Relaxed structures: Fm-3m ThN(100) on F-43m ZnSe(100)

5 cells of ThN(100) on 4 of ZnSe(100), with [031] along [01-1]; the film is strained by −2.2% and −2.2% in the plane and +1.8% along its normal. The learned potential PET-MAD placed the film on the substrate, for up to three pairs of terminations. DFT then relaxed up to 6 Å on each side of the interface, with the rest of the substrate held and the rest of the film rigid, and the same atoms of each slab alone.

The interface (25 N, 28 Se, 25 Th and 28 Zn atoms), relaxed in r2SCAN+rVV10:
106
Lattice="0 7.9828 0 -7.9828 0 0 0 0 44.8" pbc="T T F"
Zn -5.993 2.002 7.248
Zn -2.001 5.994 7.248
Se -3.754 1.996 7.367
Se -0.246 1.997 7.371
Se -7.745 5.988 7.367
Se -4.238 5.988 7.371
Zn -3.996 0.002 8.834
Zn -0.004 0 8.834
Zn -3.995 3.991 8.834
Zn -0.005 3.993 8.834
Se -5.991 0.011 10.263
Se -5.992 3.98 10.262
Se -2 4.002 10.263
Se -2.001 7.972 10.262
Zn -5.987 1.996 11.675
Zn -1.996 1.996 11.675
Zn -5.987 5.987 11.675
Zn -1.996 5.987 11.675
Se -3.991 1.996 13.086
Se 0 1.996 13.086
Se -3.991 5.987 13.086
Se 0 5.987 13.086
Zn -3.991 0 14.497
Zn 0 0 14.497
Zn -3.991 3.991 14.497
Zn 0 3.991 14.497
Se -5.987 0 15.908
Se -1.996 0 15.908
Se -5.987 3.991 15.908
Se -1.996 3.991 15.908
Zn -5.987 1.996 17.319
Zn -1.996 1.996 17.319
Zn -5.987 5.987 17.319
Zn -1.996 5.987 17.319
Se -3.991 1.996 18.73
Se 0 1.996 18.73
Se -3.991 5.987 18.73
Se 0 5.987 18.73
Zn -3.985 0.001 20.133
Zn -3.95 3.988 20.126
Zn -0.055 3.992 20.146
Zn -0.004 0 20.157
Se -5.98 3.958 21.483
Se -5.967 7.904 21.549
Se -2.014 0.047 21.552
Se -2.015 3.984 21.604
Zn -5.962 1.996 22.865
Zn -5.811 5.837 22.978
Zn -2.037 6.058 22.967
Zn -2.147 1.969 23.08
Se -7.892 5.981 24.293
Se -7.977 1.799 24.358
Se -4.175 2.05 24.513
Se -3.89 6.029 24.508
Zn -5.944 7.978 24.796
Zn -1.179 3.966 24.906
Th -5.848 3.547 27.142
Th -4.26 0.347 27.213
Th -1.094 2.003 27.248
Th -2.702 5.158 27.229
Th -7.441 6.784 27.226
N -1.87 7.576 27.512
N -6.696 1.316 27.6
N -3.525 2.787 27.625
N -0.12 4.37 27.565
N -5.101 5.861 27.593
N -4.257 0.371 29.762
N -1.069 1.969 29.78
N -5.865 3.568 29.784
N -2.669 5.168 29.779
N -7.469 6.759 29.793
Th -6.65 1.168 29.962
Th -3.471 2.772 29.984
Th -0.277 4.365 29.954
Th -5.071 5.964 29.972
Th -1.874 7.56 29.964
Th -4.264 0.373 32.569
N -6.66 1.173 32.57
Th -1.071 1.97 32.569
N -3.466 2.77 32.57
Th -5.86 3.567 32.569
N -0.273 4.366 32.57
Th -2.667 5.163 32.569
N -5.063 5.963 32.57
Th -7.457 6.76 32.569
N -1.87 7.559 32.57
Th -6.655 1.166 35.113
Th -3.462 2.762 35.113
Th -0.269 4.359 35.113
Th -5.059 5.955 35.113
Th -1.865 7.552 35.113
N -4.26 0.373 35.255
N -1.066 1.97 35.255
N -5.856 3.566 35.255
N -2.663 5.163 35.255
N -7.453 6.759 35.255
N -6.653 1.175 37.59
N -3.46 2.771 37.59
N -0.267 4.368 37.59
N -5.056 5.964 37.59
N -1.863 7.561 37.59
Th -4.257 0.365 37.679
Th -1.064 1.962 37.679
Th -5.854 3.558 37.679
Th -2.661 5.155 37.679
Th -7.45 6.752 37.679

The strained slab of Fm-3m ThN(100) alone (25 N and 25 Th atoms), relaxed in r2SCAN+rVV10:
50
Lattice="0 7.9828 0 -7.9828 0 0 0 0 24" pbc="T T F"
Th -3.8 0.54 6.834
N -6.195 1.338 6.797
Th -0.607 2.137 6.834
N -3.002 2.934 6.797
Th -5.397 3.734 6.834
N -7.792 4.531 6.797
Th -2.204 5.33 6.834
N -4.599 6.128 6.797
Th -6.993 6.927 6.834
N -1.406 7.724 6.797
N -3.8 0.54 9.357
Th -6.195 1.338 9.411
N -0.607 2.136 9.357
Th -3.002 2.935 9.411
N -5.397 3.733 9.357
Th -7.792 4.531 9.411
N -2.204 5.33 9.357
Th -4.599 6.128 9.411
N -6.993 6.926 9.357
Th -1.405 7.724 9.411
Th -3.8 0.539 12
N -6.196 1.339 12
Th -0.607 2.136 12
N -3.003 2.935 12
Th -5.397 3.732 12
N -7.792 4.532 12
Th -2.204 5.329 12
N -4.599 6.128 12
Th -6.993 6.925 12
N -1.406 7.725 12
Th -6.191 1.331 14.543
Th -2.998 2.928 14.543
Th -7.788 4.524 14.543
Th -4.595 6.121 14.543
Th -1.402 7.718 14.543
N -3.796 0.539 14.685
N -0.603 2.135 14.685
N -5.392 3.732 14.685
N -2.199 5.328 14.685
N -6.989 6.925 14.685
N -6.189 1.34 17.02
N -2.996 2.937 17.02
N -7.786 4.533 17.02
N -4.593 6.13 17.02
N -1.399 7.726 17.02
Th -3.793 0.531 17.109
Th -0.6 2.127 17.109
Th -5.39 3.724 17.109
Th -2.197 5.321 17.109
Th -6.987 6.917 17.109

The interface (25 N, 28 Se, 25 Th and 28 Zn atoms), relaxed in r2SCAN+rVV10:
106
Lattice="0 7.9828 0 -7.9828 0 0 0 0 46.08" pbc="T T F"
Se -0.01 1.993 6.772
Se -4.001 5.985 6.772
Zn -0.003 0.492 8.498
Zn -0.001 3.499 8.495
Zn -3.995 4.484 8.498
Zn -3.992 7.491 8.495
Se -5.989 0.002 9.815
Se -2.001 0.002 9.818
Se -5.992 3.994 9.818
Se -1.997 3.993 9.815
Zn -5.965 1.998 11.245
Zn -2.016 1.999 11.247
Zn -6.007 5.99 11.247
Zn -1.974 5.989 11.245
Se -3.991 1.996 12.652
Se 0 1.996 12.652
Se -3.991 5.987 12.652
Se 0 5.987 12.652
Zn -3.991 0 14.063
Zn 0 0 14.063
Zn -3.991 3.991 14.063
Zn 0 3.991 14.063
Se -5.987 0 15.474
Se -1.996 0 15.474
Se -5.987 3.991 15.474
Se -1.996 3.991 15.474
Zn -5.987 1.996 16.885
Zn -1.996 1.996 16.885
Zn -5.987 5.987 16.885
Zn -1.996 5.987 16.885
Se -3.991 1.996 18.297
Se 0 1.996 18.297
Se -3.991 5.987 18.297
Se 0 5.987 18.297
Zn -3.991 0 19.708
Zn 0 0 19.708
Zn -3.991 3.991 19.708
Zn 0 3.991 19.708
Se -5.989 0.005 21.091
Se -1.995 0.002 21.083
Se -1.995 3.986 21.127
Se -5.988 3.992 21.159
Zn -5.974 1.964 22.546
Zn -1.997 1.963 22.522
Zn -6.014 6.026 22.539
Zn -1.988 6.014 22.51
Se -3.991 6.19 23.923
Se -3.978 1.85 23.98
Se -0.001 1.799 23.955
Se -0.019 6.125 23.974
Zn -3.616 4.035 24.721
Zn -0.409 3.948 24.755
Zn -0.598 0.015 25.863
Zn -3.384 7.95 25.85
Se -2.026 4.094 26.519
Se -5.966 7.923 26.529
Th -6.799 1.447 28.996
Th -3.593 3.074 29.015
Th -0.429 4.678 29.044
Th -5.215 6.315 28.99
Th -2.01 7.87 29.017
N -6 3.883 29.126
N -4.365 0.78 29.328
N -1.229 2.235 29.314
N -2.835 5.529 29.348
N -7.628 6.976 29.312
N -3.61 3.084 31.519
N -0.419 4.675 31.538
N -5.211 6.278 31.546
N -6.801 1.484 31.56
N -2.016 7.87 31.575
Th -4.408 0.69 31.735
Th -1.204 2.276 31.739
Th -6.006 3.879 31.702
Th -2.826 5.479 31.744
Th -7.603 7.074 31.735
N -4.41 0.688 34.316
Th -6.804 1.485 34.316
N -1.217 2.285 34.316
Th -3.611 3.082 34.316
N -6.006 3.881 34.316
Th -0.418 4.678 34.316
N -2.813 5.478 34.316
Th -5.207 6.275 34.316
N -7.603 7.075 34.316
Th -2.014 7.871 34.316
Th -4.406 0.681 36.859
Th -1.212 2.277 36.859
Th -6.002 3.874 36.859
Th -2.809 5.471 36.859
Th -7.599 7.067 36.859
N -6.8 1.485 37.001
N -3.607 3.081 37.001
N -0.413 4.678 37.001
N -5.203 6.275 37.001
N -2.01 7.871 37.001
N -4.403 0.69 39.336
N -1.21 2.286 39.336
N -6 3.883 39.336
N -2.807 5.479 39.336
N -7.596 7.076 39.336
Th -6.797 1.477 39.425
Th -3.604 3.074 39.425
Th -0.411 4.67 39.425
Th -5.201 6.267 39.425
Th -2.008 7.863 39.425
